Relaxed surfaces of SrNbON (P63mc)

Miller indices refer to the conventional cell with roughly a = 3.0 Å, c = 12.4 Å. A slab's termination, or an adsorbate's site, needn't be the most stable one. Unless it was free, the lattice is the bulk crystal's, which may come from another functional.

A (0001) slab (4 N, 4 Nb, 4 O and 4 Sr atoms), relaxed in r2SCAN with the first 6 atoms held:
16
Lattice="3.1594 0 0 0 5.4723 0 0 0 27.3951" pbc="T T F"
N 0 1.824 12.033
N 1.58 4.56 12.033
Sr 0 0 13.698
Sr 1.58 2.736 13.698
O 1.58 0.912 15.457
O 0 3.648 15.457
Sr 0 0.075 7.958
O 0 1.803 9.536
O 1.58 4.592 9.464
Nb 1.58 0.93 10.828
Nb 0 3.628 10.795
Nb 0 1.804 16.816
Nb 1.58 4.597 16.84
N 1.58 0.978 17.93
N 0 3.638 18.011
Sr 1.58 2.745 19.594

A (0001) slab (6 N, 6 Nb, 6 O and 6 Sr atoms), relaxed in r2SCAN with the first 9 atoms held:
24
Lattice="5.4723 0 0 2.7362 4.7392 0 0 0 27.3951" pbc="T T F"
N 1.824 0 12.033
N 4.56 1.58 12.033
N 1.824 3.159 12.033
Sr 0 0 13.698
Sr 2.736 1.58 13.698
Sr 5.472 3.159 13.698
O 3.648 0 15.457
O 0.912 1.58 15.457
O 3.648 3.159 15.457
Sr 0 0 8.008
O 1.78 0 9.544
O 4.582 1.542 9.544
O 1.846 3.197 9.544
Nb 3.622 0 10.816
Nb 0.925 1.602 10.816
Nb 3.661 3.137 10.816
Nb 1.799 0 16.808
Nb 4.573 1.558 16.808
Nb 1.837 3.181 16.808
N 3.63 0 17.997
N 0.921 1.596 17.997
N 3.657 3.144 17.997
Sr 2.736 1.58 19.594
Sr 5.472 3.159 19.594
